Relaxed structures from a DFT study of interstitial H at the inversion domain boundary of the type IDB* on (10-10) in ZnO (P63mc)

They can include metastable forms and reference structures, such as a clean host or a free molecule. Learned potentials proposed many of the starting structures, and made any amorphous part.

A guest at one site (HO144Zn144, charge +1), relaxed in r2SCAN:
289
Lattice="9.7068 0 0 0 10.4233 0 0 0 33.7427" pbc="T T T"
Zn 6.471 10.396 0.85
O 3.238 3.208 0.869
O 6.472 3.213 0.866
O 9.705 3.208 0.869
Zn -0.001 5.185 0.861
Zn 3.237 5.185 0.861
Zn 6.472 5.19 0.865
O 0 8.419 0.877
O 3.236 8.419 0.877
O 6.472 8.419 0.881
Zn 3.238 10.396 0.853
Zn 9.705 10.396 0.853
O 1.618 0.594 1.8
O 4.856 0.599 1.803
O 8.087 0.599 1.803
Zn 1.618 2.571 1.77
Zn 4.858 2.577 1.778
Zn 8.086 2.577 1.778
O 1.618 5.809 1.815
O 4.851 5.811 1.818
O 8.092 5.811 1.818
Zn 1.618 7.786 1.787
Zn 4.853 7.788 1.793
Zn 8.091 7.788 1.793
Zn 1.618 10.371 3.644
Zn 4.867 10.377 3.647
Zn 8.076 10.377 3.647
O 1.618 3.193 3.658
O 4.862 3.204 3.663
O 8.081 3.204 3.663
Zn 1.618 5.167 3.657
Zn 4.86 5.181 3.668
Zn 8.084 5.182 3.668
O 1.618 8.395 3.68
O 4.847 8.4 3.685
O 8.096 8.4 3.685
Zn 3.245 2.557 4.541
Zn 9.699 2.557 4.541
O -0.001 0.582 4.584
O 3.237 0.582 4.585
O 6.471 0.584 4.614
Zn 6.472 2.561 4.584
O 0.012 5.786 4.639
O 3.224 5.786 4.639
O 6.472 5.802 4.625
Zn 0.007 7.765 4.597
Zn 3.229 7.765 4.597
Zn 6.472 7.777 4.594
O 0.01 3.132 6.448
O 3.227 3.133 6.448
Zn 3.326 10.409 6.428
Zn 9.618 10.409 6.428
O 6.472 3.214 6.458
Zn 3.306 5.119 6.455
Zn 9.638 5.118 6.455
Zn 6.472 5.193 6.496
O 3.244 8.406 6.478
O 6.472 8.406 6.478
O 9.699 8.406 6.478
Zn 6.472 10.386 6.485
Zn 1.618 2.38 7.257
O 1.618 0.363 7.419
O 4.869 0.584 7.416
O 8.074 0.584 7.416
Zn 4.869 2.611 7.381
Zn 8.075 2.611 7.381
O 4.844 5.778 7.42
O 8.1 5.778 7.42
Zn 4.86 7.81 7.395
Zn 8.083 7.81 7.395
Zn 1.618 8.396 7.494
O 1.618 5.349 7.605
H 1.619 4.46 8.009
O 1.618 2.7 9.234
O 4.85 2.693 9.342
O 8.094 2.693 9.342
Zn 1.618 0.676 9.415
Zn 4.864 0.667 9.389
Zn 8.079 0.667 9.389
Zn 4.852 5.853 9.398
Zn 8.091 5.853 9.398
O 4.849 7.882 9.356
O 8.095 7.882 9.356
O 1.618 7.982 9.354
Zn 1.618 6.053 9.554
Zn 0.017 3.292 10.245
Zn 3.219 3.292 10.245
O 6.472 0.047 10.289
O 3.24 0.079 10.291
O 9.704 0.08 10.291
Zn 6.472 3.283 10.273
O 0.012 5.279 10.303
O 3.225 5.279 10.303
O 6.472 5.263 10.293
Zn 3.284 8.536 10.314
Zn 6.472 8.489 10.274
Zn 9.66 8.536 10.314
O 0.009 2.679 12.114
O 3.227 2.679 12.114
O 6.472 2.658 12.135
O 0.004 7.875 12.149
O 3.233 7.875 12.149
O 6.472 7.876 12.143
Zn 3.238 0.707 12.184
Zn 6.472 0.685 12.173
Zn 9.705 0.707 12.184
Zn 3.246 5.897 12.2
Zn 6.472 5.902 12.175
Zn 9.697 5.897 12.2
O 1.618 0.06 13.079
O 4.851 0.054 13.08
O 8.092 0.054 13.08
Zn 1.618 3.294 13.086
Zn 4.852 3.283 13.078
Zn 8.091 3.283 13.078
O 1.618 5.272 13.091
O 4.861 5.261 13.09
O 8.082 5.261 13.09
Zn 1.618 8.506 13.101
Zn 4.858 8.499 13.099
Zn 8.085 8.499 13.099
O 1.618 2.655 14.936
O 4.851 2.654 14.934
O 8.092 2.654 14.934
O 1.618 7.868 14.95
O 4.854 7.864 14.949
O 8.089 7.864 14.949
Zn 1.618 0.678 14.968
Zn 4.854 0.677 14.966
Zn 8.089 0.677 14.966
Zn 1.618 5.891 14.976
Zn 4.856 5.886 14.974
Zn 8.087 5.886 14.974
O 0 0.045 15.88
O 3.236 0.045 15.88
O 6.472 0.044 15.879
Zn 0 3.278 15.888
Zn 3.236 3.278 15.888
Zn 6.472 3.275 15.883
O 0 5.255 15.884
O 3.237 5.255 15.884
O 6.472 5.252 15.887
Zn -0.001 8.491 15.897
Zn 3.237 8.491 15.897
Zn 6.472 8.489 15.897
O 0 2.646 17.743
O 3.236 2.646 17.743
O 6.472 2.645 17.741
Zn 0 0.668 17.761
Zn 3.236 0.668 17.761
Zn 6.472 0.668 17.761
Zn 0 5.879 17.765
Zn 3.236 5.879 17.765
Zn 6.472 5.878 17.766
O 0 7.857 17.75
O 3.236 7.857 17.75
O 6.472 7.856 17.75
O 1.618 0.038 18.681
O 4.854 0.038 18.68
O 8.089 0.038 18.68
Zn 1.618 3.272 18.687
Zn 4.855 3.271 18.686
Zn 8.089 3.271 18.686
O 1.618 5.249 18.683
O 4.854 5.248 18.684
O 8.09 5.248 18.684
Zn 1.618 8.484 18.691
Zn 4.854 8.484 18.692
Zn 8.089 8.484 18.692
O 1.618 2.642 20.547
O 4.854 2.642 20.547
O 8.089 2.642 20.547
Zn 1.618 0.664 20.558
Zn 4.854 0.664 20.558
Zn 8.089 0.664 20.558
Zn 1.618 5.875 20.56
Zn 4.854 5.875 20.56
Zn 8.089 5.875 20.56
O 1.618 7.853 20.551
O 4.854 7.853 20.551
O 8.089 7.853 20.551
O 0 0.037 21.481
O 3.236 0.037 21.481
O 6.472 0.037 21.481
Zn 0 3.274 21.478
Zn 3.236 3.274 21.478
Zn 6.472 3.274 21.478
O 0.001 5.248 21.482
O 3.236 5.248 21.482
O 6.472 5.248 21.482
Zn 0 8.486 21.481
Zn 3.236 8.486 21.481
Zn 6.472 8.486 21.481
O 0 2.638 23.345
O 3.236 2.638 23.345
O 6.472 2.638 23.346
O 0 7.85 23.348
O 3.236 7.85 23.348
O 6.472 7.85 23.348
Zn 0 0.659 23.361
Zn 3.236 0.659 23.361
Zn 6.472 0.659 23.361
Zn 0 5.87 23.362
Zn 3.236 5.87 23.362
Zn 6.472 5.87 23.362
O 1.618 0.056 24.269
O 4.854 0.056 24.269
O 8.089 0.056 24.269
Zn 1.618 3.24 24.257
Zn 4.854 3.24 24.257
Zn 8.089 3.24 24.257
O 1.618 5.268 24.27
O 4.854 5.268 24.27
O 8.089 5.268 24.27
Zn 1.618 8.45 24.259
Zn 4.854 8.451 24.259
Zn 8.089 8.451 24.259
Zn 1.618 0.023 26.235
Zn 4.854 0.023 26.235
Zn 8.09 0.023 26.235
O 1.618 3.205 26.226
O 4.854 3.205 26.226
O 8.09 3.205 26.226
Zn 1.618 5.234 26.237
Zn 4.854 5.234 26.236
Zn 8.089 5.234 26.236
O 1.618 8.417 26.228
O 4.854 8.417 26.228
O 8.089 8.417 26.228
O 0 0.622 27.149
O 3.236 0.622 27.149
O 6.472 0.622 27.149
Zn 0.001 2.602 27.131
Zn 3.236 2.602 27.131
Zn 6.472 2.602 27.131
Zn 0 7.814 27.134
Zn 3.236 7.814 27.134
Zn 6.472 7.814 27.133
O 0 5.834 27.151
O 3.236 5.834 27.151
O 6.472 5.834 27.151
O 0.001 3.222 29.014
O 3.236 3.222 29.014
O 6.472 3.222 29.014
Zn 0 5.197 29.015
Zn 3.236 5.197 29.015
Zn 6.472 5.197 29.015
O 0 8.433 29.017
O 3.236 8.433 29.017
O 6.472 8.433 29.017
Zn 0.001 10.407 29.012
Zn 3.236 10.407 29.012
Zn 6.472 10.407 29.012
O 1.618 0.616 29.946
O 4.854 0.616 29.945
O 8.089 0.616 29.945
Zn 1.618 2.594 29.934
Zn 4.854 2.594 29.933
Zn 8.089 2.594 29.933
O 1.618 5.827 29.949
O 4.854 5.828 29.949
O 8.089 5.828 29.949
Zn 1.618 7.805 29.937
Zn 4.854 7.806 29.937
Zn 8.089 7.806 29.937
O 1.618 3.218 31.814
O 4.854 3.219 31.812
O 8.089 3.219 31.812
Zn 1.618 5.195 31.806
Zn 4.855 5.196 31.807
Zn 8.089 5.196 31.807
O 1.618 8.429 31.818
O 4.854 8.429 31.818
O 8.089 8.429 31.818
Zn 1.618 10.406 31.802
Zn 4.854 10.406 31.8
Zn 8.089 10.406 31.8
O 0 0.609 32.745
O 3.236 0.609 32.745
O 6.472 0.61 32.744
Zn -0.001 2.587 32.728
Zn 3.237 2.587 32.728
Zn 6.472 2.588 32.727
Zn 0 7.798 32.735
Zn 3.236 7.798 32.735
Zn 6.472 7.799 32.737
O 0 5.821 32.752
O 3.236 5.821 32.752
O 6.472 5.822 32.755

A guest at one site (HO144Zn144, charge +1), relaxed in r2SCAN:
289
Lattice="9.7068 0 0 0 10.4233 0 0 0 33.7427" pbc="T T T"
Zn 0 5.2 0.835
Zn 3.252 5.199 0.831
Zn 6.455 5.199 0.831
O 0 3.224 0.873
O 3.235 3.223 0.874
O 6.472 3.223 0.874
O 0 8.432 0.866
O 3.243 8.434 0.861
O 6.464 8.434 0.861
Zn 0 10.41 0.854
Zn 3.24 10.411 0.855
Zn 6.467 10.411 0.855
O 1.618 0.611 1.804
O 4.854 0.611 1.813
O 8.089 0.611 1.804
Zn 1.616 2.582 1.779
Zn 4.854 2.587 1.786
Zn 8.091 2.582 1.779
O 1.625 5.83 1.773
O 4.853 5.819 1.814
O 8.082 5.83 1.772
Zn 1.625 7.811 1.768
Zn 4.854 7.8 1.785
Zn 8.082 7.811 1.768
Zn 1.725 5.151 3.579
Zn 7.982 5.151 3.578
Zn 1.629 0.001 3.662
Zn 8.079 0.001 3.662
O 1.614 3.201 3.68
O 4.854 3.215 3.67
O 8.093 3.201 3.68
Zn 4.853 5.192 3.672
O 1.639 8.438 3.651
O 4.854 8.411 3.671
O 8.068 8.438 3.651
Zn 4.854 10.39 3.664
O 0 5.889 4.399
O 0 0.599 4.625
O 3.242 0.591 4.62
O 6.466 0.591 4.62
Zn 0 2.578 4.604
Zn 3.248 2.56 4.587
Zn 6.459 2.56 4.587
O 3.23 5.807 4.626
O 6.477 5.807 4.626
Zn 3.238 7.788 4.591
Zn 6.469 7.788 4.591
Zn 0 7.939 4.55
H 9.705 5.621 5.324
O 0 3.154 6.525
O 3.235 3.198 6.46
O 6.472 3.198 6.46
Zn 3.238 5.173 6.497
Zn 6.469 5.173 6.497
O 0 8.386 6.455
O 3.233 8.391 6.472
O 6.473 8.391 6.472
Zn 0 10.382 6.497
Zn 3.252 10.371 6.488
Zn 6.454 10.371 6.488
Zn 0 4.898 7.3
O 1.625 0.516 7.418
O 8.081 0.516 7.418
O 4.853 0.577 7.405
Zn 1.675 2.51 7.378
Zn 8.032 2.51 7.378
Zn 4.854 2.607 7.385
O 4.854 5.774 7.409
Zn 1.616 7.835 7.4
Zn 4.853 7.805 7.391
Zn 8.091 7.835 7.4
O 1.643 5.786 7.47
O 8.065 5.787 7.47
O 1.617 2.655 9.338
O 4.854 2.669 9.344
O 8.09 2.655 9.338
Zn 1.621 0.619 9.401
Zn 4.853 0.642 9.381
Zn 8.086 0.619 9.401
Zn 4.854 5.834 9.385
O 1.622 7.907 9.36
O 4.853 7.862 9.352
O 8.085 7.907 9.36
Zn 1.676 5.92 9.491
Zn 8.031 5.92 9.491
O 0 5.244 10.241
O 0 0.044 10.3
O 3.244 0.04 10.294
O 6.463 0.041 10.294
Zn 0 3.247 10.275
Zn 3.234 3.252 10.277
Zn 6.474 3.252 10.277
O 3.26 5.233 10.323
O 6.447 5.233 10.323
Zn 0 8.497 10.295
Zn 3.256 8.491 10.29
Zn 6.45 8.492 10.29
O 3.236 2.641 12.144
O 6.472 2.641 12.144
O 0 2.651 12.14
O 0 7.841 12.141
O 3.237 7.853 12.148
O 6.47 7.853 12.148
Zn 0 0.676 12.186
Zn 3.238 0.668 12.181
Zn 6.469 0.668 12.181
Zn 0 5.867 12.166
Zn 3.249 5.88 12.203
Zn 6.458 5.88 12.203
O 1.617 0.03 13.084
O 4.853 0.032 13.089
O 8.09 0.03 13.084
Zn 1.621 3.265 13.092
Zn 4.854 3.259 13.094
Zn 8.086 3.265 13.092
O 1.614 5.244 13.078
O 4.854 5.237 13.111
O 8.093 5.244 13.078
Zn 1.616 8.476 13.092
Zn 4.853 8.479 13.1
Zn 8.091 8.476 13.092
O 1.618 2.634 14.945
O 8.09 2.634 14.946
O 1.617 7.845 14.946
O 8.09 7.845 14.946
Zn 1.618 0.656 14.966
Zn 4.854 0.657 14.971
Zn 8.089 0.656 14.966
O 4.854 2.633 14.951
Zn 1.615 5.868 14.965
Zn 4.854 5.87 14.987
Zn 8.092 5.868 14.965
O 4.854 7.846 14.953
O 0 0.027 15.882
O 3.234 0.026 15.884
O 6.473 0.026 15.884
Zn 0 3.26 15.891
Zn 3.235 3.26 15.893
Zn 6.472 3.26 15.893
O 0 5.237 15.882
O 3.23 5.237 15.886
O 6.477 5.237 15.886
Zn 0 8.473 15.892
Zn 3.233 8.473 15.894
Zn 6.474 8.473 15.894
O 0 2.632 17.749
O 0 7.844 17.749
Zn 0 0.655 17.76
Zn 3.235 0.655 17.761
Zn 6.472 0.655 17.761
O 3.235 2.632 17.75
O 6.472 2.632 17.75
Zn 0 5.866 17.759
Zn 3.233 5.867 17.763
Zn 6.474 5.867 17.763
O 3.235 7.844 17.751
O 6.472 7.844 17.751
O 1.617 0.027 18.683
O 4.854 0.027 18.682
O 8.09 0.027 18.683
Zn 1.617 3.262 18.688
Zn 4.854 3.262 18.687
Zn 8.09 3.262 18.688
O 1.616 5.238 18.684
O 4.854 5.239 18.681
O 8.091 5.238 18.684
Zn 1.617 8.474 18.688
Zn 4.854 8.474 18.687
Zn 8.09 8.474 18.688
Zn 1.618 0.659 20.556
Zn 4.854 0.659 20.555
Zn 8.089 0.659 20.556
O 1.618 2.636 20.551
O 4.854 2.637 20.55
O 8.089 2.636 20.551
Zn 1.617 5.87 20.556
Zn 4.854 5.87 20.555
Zn 8.09 5.87 20.556
O 1.618 7.848 20.551
O 4.854 7.848 20.55
O 8.089 7.848 20.551
O 0 0.034 21.481
O 3.236 0.034 21.481
O 6.471 0.034 21.481
Zn 0 3.271 21.478
Zn 3.236 3.272 21.477
Zn 6.471 3.272 21.477
O 0 5.245 21.481
O 3.236 5.246 21.48
O 6.471 5.246 21.48
Zn 0 8.483 21.477
Zn 3.236 8.483 21.477
Zn 6.471 8.483 21.477
O 0 2.641 23.347
O 3.236 2.641 23.347
O 6.471 2.641 23.347
O 0 7.852 23.347
O 3.236 7.852 23.347
O 6.471 7.852 23.347
Zn 0 0.661 23.357
Zn 3.236 0.661 23.356
Zn 6.471 0.661 23.356
Zn 0 5.873 23.356
Zn 3.236 5.873 23.356
Zn 6.471 5.873 23.356
O 1.618 0.061 24.267
O 4.854 0.061 24.267
O 8.089 0.061 24.267
Zn 1.618 3.243 24.255
Zn 4.854 3.244 24.255
Zn 8.089 3.243 24.255
O 1.618 5.271 24.265
O 4.854 5.271 24.265
O 8.089 5.271 24.265
Zn 1.618 8.456 24.254
Zn 4.854 8.456 24.254
Zn 8.089 8.456 24.254
Zn 1.618 0.032 26.231
Zn 4.854 0.031 26.231
Zn 8.089 0.032 26.231
O 1.618 3.214 26.226
O 4.854 3.214 26.226
O 8.089 3.214 26.226
Zn 1.617 5.243 26.228
Zn 4.854 5.243 26.228
Zn 8.09 5.243 26.228
O 1.617 8.427 26.224
O 4.854 8.426 26.224
O 8.09 8.427 26.224
O 0 0.632 27.147
O 3.236 0.632 27.146
O 6.471 0.632 27.146
Zn 0 2.611 27.129
Zn 3.236 2.611 27.128
Zn 6.471 2.611 27.128
O 0 5.844 27.144
O 3.235 5.844 27.142
O 6.472 5.844 27.142
Zn 0 7.824 27.127
Zn 3.235 7.824 27.126
Zn 6.472 7.824 27.126
O 0 3.233 29.014
O 3.235 3.233 29.013
O 6.472 3.233 29.013
Zn 0 5.207 29.005
Zn 3.234 5.206 29.002
Zn 6.473 5.206 29.002
O 0 8.445 29.011
O 3.235 8.446 29.01
O 6.472 8.446 29.009
Zn 0 10.419 29.009
Zn 3.235 10.419 29.008
Zn 6.472 10.419 29.008
O 1.618 0.628 29.944
O 4.854 0.628 29.943
O 8.089 0.628 29.944
Zn 1.618 2.605 29.931
Zn 4.854 2.605 29.93
Zn 8.089 2.605 29.931
O 1.618 5.84 29.938
O 4.854 5.84 29.932
O 8.089 5.84 29.938
Zn 1.618 7.818 29.927
Zn 4.854 7.818 29.924
Zn 8.089 7.818 29.927
O 1.618 3.23 31.814
O 4.853 3.229 31.813
O 8.089 3.23 31.814
Zn 1.619 5.207 31.791
Zn 4.854 5.205 31.783
Zn 8.088 5.207 31.791
O 1.618 8.443 31.809
O 4.854 8.445 31.803
O 8.089 8.443 31.809
Zn 1.618 10.42 31.8
Zn 4.854 10.421 31.798
Zn 8.089 10.42 31.8
O 0 0.623 32.747
O 3.236 0.622 32.747
O 6.471 0.623 32.747
Zn 0 2.599 32.728
Zn 3.236 2.599 32.729
Zn 6.471 2.599 32.729
O 0 5.836 32.733
O 3.24 5.836 32.731
O 6.467 5.836 32.731
Zn 0 7.813 32.721
Zn 3.238 7.814 32.72
Zn 6.469 7.814 32.719

A guest at one site (HO144Zn144, charge +1), relaxed in r2SCAN:
289
Lattice="9.7068 0 0 0 10.4233 0 0 0 33.7427" pbc="T T T"
Zn 3.239 10.41 0.848
Zn 6.469 10.41 0.848
O 0.001 3.218 0.868
O 3.242 3.222 0.864
O 6.466 3.222 0.864
Zn 0.001 5.195 0.852
Zn 3.241 5.199 0.853
Zn 6.467 5.199 0.853
O 0.001 8.427 0.872
O 3.241 8.433 0.859
O 6.467 8.433 0.859
Zn 0.001 10.405 0.853
O 1.619 0.615 1.799
O 4.854 0.61 1.804
O 8.09 0.615 1.799
Zn 1.627 2.592 1.763
Zn 4.854 2.586 1.782
Zn 8.082 2.592 1.763
O 1.619 5.812 1.808
O 4.854 5.825 1.808
O 8.09 5.812 1.808
Zn 1.629 7.786 1.758
Zn 4.854 7.802 1.781
Zn 8.079 7.786 1.758
O 1.651 8.423 3.645
O 8.057 8.423 3.645
Zn 1.653 10.395 3.641
Zn 8.055 10.395 3.641
O 1.611 3.202 3.667
O 4.854 3.218 3.665
O 8.098 3.202 3.667
Zn 1.623 5.183 3.662
Zn 4.854 5.196 3.662
Zn 8.085 5.183 3.661
O 4.854 8.422 3.666
Zn 4.854 10.399 3.656
Zn 0.001 2.456 4.448
Zn 0.001 7.875 4.474
O 0.001 0.511 4.61
O 3.241 0.612 4.606
O 6.468 0.612 4.606
Zn 3.243 2.584 4.576
Zn 6.465 2.584 4.576
O 3.231 5.805 4.613
O 6.477 5.805 4.613
O 0.001 5.852 4.585
Zn 3.249 7.776 4.586
Zn 6.46 7.776 4.586
H 0.003 3.946 6.386
O 0.002 2.983 6.451
O 3.226 3.215 6.46
O 6.483 3.215 6.46
Zn 3.232 5.2 6.487
Zn 6.476 5.2 6.487
Zn 0 6.01 6.494
O 0.001 8.29 6.477
O 3.264 8.44 6.453
O 6.445 8.44 6.453
Zn 0.001 10.335 6.487
Zn 3.266 10.419 6.471
Zn 6.443 10.42 6.471
O 1.614 0.503 7.416
O 8.095 0.503 7.416
O 4.854 0.62 7.404
Zn 1.717 2.52 7.428
Zn 7.993 2.52 7.427
Zn 4.855 2.649 7.39
O 1.645 5.846 7.423
O 4.854 5.782 7.405
O 8.064 5.846 7.424
Zn 4.854 7.808 7.395
Zn 1.713 7.957 7.474
Zn 7.996 7.958 7.474
O 4.855 2.682 9.348
Zn 1.62 0.599 9.412
Zn 8.089 0.6 9.412
Zn 4.854 0.654 9.383
O 1.62 2.634 9.356
O 8.089 2.634 9.356
Zn 4.854 5.83 9.386
Zn 1.62 5.863 9.404
Zn 8.089 5.863 9.405
O 1.624 7.896 9.396
O 4.855 7.862 9.353
O 8.085 7.897 9.396
O 0.001 0.027 10.308
O 3.251 0.032 10.293
O 6.458 0.032 10.293
Zn 0.001 3.259 10.275
Zn 3.235 3.263 10.289
Zn 6.474 3.263 10.289
O 0.001 5.241 10.282
O 3.233 5.242 10.287
O 6.476 5.242 10.288
Zn 0.001 8.477 10.328
Zn 3.264 8.478 10.314
Zn 6.445 8.479 10.314
O 0.001 2.645 12.14
O 3.237 2.638 12.147
O 6.472 2.638 12.147
Zn 0.001 0.672 12.192
Zn 3.24 0.665 12.182
Zn 6.469 0.665 12.182
Zn 0.001 5.864 12.179
Zn 3.238 5.872 12.178
Zn 6.471 5.872 12.178
O 0.001 7.839 12.171
O 3.24 7.846 12.164
O 6.469 7.846 12.164
O 1.621 0.028 13.086
O 4.854 0.027 13.091
O 8.088 0.028 13.086
Zn 1.619 3.261 13.095
Zn 4.855 3.26 13.097
Zn 8.09 3.261 13.095
O 1.62 5.238 13.085
O 4.854 5.237 13.086
O 8.089 5.238 13.085
Zn 1.621 8.473 13.107
Zn 4.854 8.474 13.114
Zn 8.088 8.473 13.107
O 1.618 2.629 14.949
O 8.091 2.629 14.949
Zn 1.62 0.652 14.971
Zn 4.854 0.654 14.973
Zn 8.089 0.652 14.971
O 4.854 2.63 14.951
Zn 1.619 5.864 14.968
Zn 4.854 5.862 14.97
Zn 8.09 5.864 14.968
O 1.62 7.841 14.959
O 4.854 7.839 14.963
O 8.089 7.841 14.959
O 0.001 0.022 15.885
O 3.237 0.022 15.887
O 6.472 0.022 15.887
Zn 0.001 3.256 15.894
Zn 3.236 3.256 15.895
Zn 6.473 3.256 15.895
O 0.001 5.233 15.884
O 3.236 5.233 15.885
O 6.473 5.233 15.885
Zn 0.001 8.468 15.9
Zn 3.236 8.468 15.903
Zn 6.473 8.468 15.903
Zn 0.001 0.651 17.762
Zn 3.236 0.651 17.764
Zn 6.472 0.651 17.764
O 0.001 2.628 17.751
O 3.236 2.628 17.752
O 6.472 2.628 17.752
Zn 0.001 5.862 17.762
Zn 3.236 5.861 17.762
Zn 6.472 5.861 17.763
O 0.001 7.839 17.756
O 3.236 7.839 17.758
O 6.472 7.839 17.758
O 1.618 0.023 18.685
O 4.854 0.023 18.685
O 8.091 0.023 18.685
Zn 1.619 3.257 18.69
Zn 4.854 3.257 18.69
Zn 8.09 3.257 18.69
O 1.618 5.234 18.684
O 4.854 5.234 18.684
O 8.09 5.234 18.684
Zn 1.618 8.469 18.694
Zn 4.854 8.469 18.694
Zn 8.091 8.469 18.694
Zn 1.619 0.654 20.558
Zn 4.854 0.654 20.558
Zn 8.09 0.654 20.558
O 1.619 2.632 20.552
O 4.854 2.632 20.553
O 8.09 2.632 20.552
Zn 1.619 5.865 20.557
Zn 4.854 5.865 20.557
Zn 8.09 5.865 20.557
O 1.619 7.843 20.555
O 4.854 7.843 20.556
O 8.09 7.843 20.555
O 0.001 0.029 21.483
O 3.236 0.029 21.483
O 6.472 0.029 21.483
Zn 0.001 3.267 21.479
Zn 3.236 3.267 21.479
Zn 6.472 3.267 21.479
O 0.001 5.241 21.482
O 3.236 5.241 21.482
O 6.472 5.241 21.482
Zn 0.001 8.479 21.481
Zn 3.236 8.479 21.481
Zn 6.472 8.479 21.481
O 0.001 2.636 23.349
O 3.236 2.636 23.349
O 6.472 2.636 23.349
Zn 0.001 0.657 23.358
Zn 3.236 0.657 23.359
Zn 6.472 0.657 23.359
Zn 0.001 5.868 23.358
Zn 3.236 5.868 23.358
Zn 6.472 5.868 23.358
O 0.001 7.848 23.35
O 3.236 7.848 23.35
O 6.472 7.848 23.35
O 1.619 0.056 24.268
O 4.854 0.056 24.268
O 8.09 0.056 24.268
Zn 1.619 3.24 24.256
Zn 4.854 3.24 24.256
Zn 8.09 3.24 24.256
O 1.619 5.267 24.268
O 4.854 5.267 24.268
O 8.09 5.267 24.268
Zn 1.619 8.451 24.257
Zn 4.854 8.451 24.257
Zn 8.09 8.451 24.257
Zn 1.618 0.027 26.232
Zn 4.854 0.027 26.232
Zn 8.09 0.027 26.232
O 1.618 3.21 26.227
O 4.854 3.21 26.227
O 8.09 3.21 26.227
Zn 1.618 5.238 26.232
Zn 4.854 5.238 26.232
Zn 8.09 5.238 26.232
O 1.618 8.422 26.227
O 4.854 8.422 26.227
O 8.09 8.422 26.227
O 0.001 0.628 27.147
O 3.236 0.628 27.146
O 6.472 0.628 27.146
Zn 0.001 2.607 27.129
Zn 3.236 2.607 27.128
Zn 6.472 2.607 27.128
O 0.001 5.839 27.148
O 3.236 5.839 27.147
O 6.472 5.839 27.147
Zn 0.001 7.818 27.129
Zn 3.236 7.818 27.128
Zn 6.472 7.818 27.128
O 0.001 3.229 29.013
O 3.236 3.229 29.012
O 6.473 3.229 29.013
Zn 0.001 5.203 29.009
Zn 3.236 5.203 29.009
Zn 6.473 5.203 29.009
O 0.001 8.44 29.013
O 3.235 8.441 29.012
O 6.473 8.441 29.012
Zn 0.001 10.414 29.009
Zn 3.236 10.414 29.008
Zn 6.473 10.414 29.008
O 1.618 0.623 29.943
O 4.854 0.624 29.941
O 8.09 0.623 29.943
Zn 1.619 2.601 29.93
Zn 4.854 2.601 29.927
Zn 8.09 2.601 29.93
O 1.619 5.835 29.944
O 4.854 5.835 29.942
O 8.09 5.835 29.944
Zn 1.618 7.812 29.929
Zn 4.854 7.812 29.925
Zn 8.09 7.812 29.929
O 1.618 3.227 31.812
O 4.854 3.228 31.808
O 8.09 3.227 31.812
Zn 1.618 5.204 31.799
Zn 4.854 5.204 31.797
Zn 8.09 5.204 31.799
O 1.618 8.438 31.811
O 4.854 8.44 31.805
O 8.09 8.438 31.811
Zn 1.619 10.415 31.798
Zn 4.854 10.416 31.795
Zn 8.09 10.415 31.798
O 0.001 0.617 32.745
O 3.237 0.62 32.741
O 6.472 0.62 32.741
Zn 0.001 2.594 32.724
Zn 3.238 2.597 32.722
Zn 6.47 2.597 32.722
O 0.001 5.831 32.746
O 3.237 5.83 32.745
O 6.472 5.83 32.745
Zn 0.001 7.808 32.725
Zn 3.239 7.808 32.719
Zn 6.469 7.808 32.719
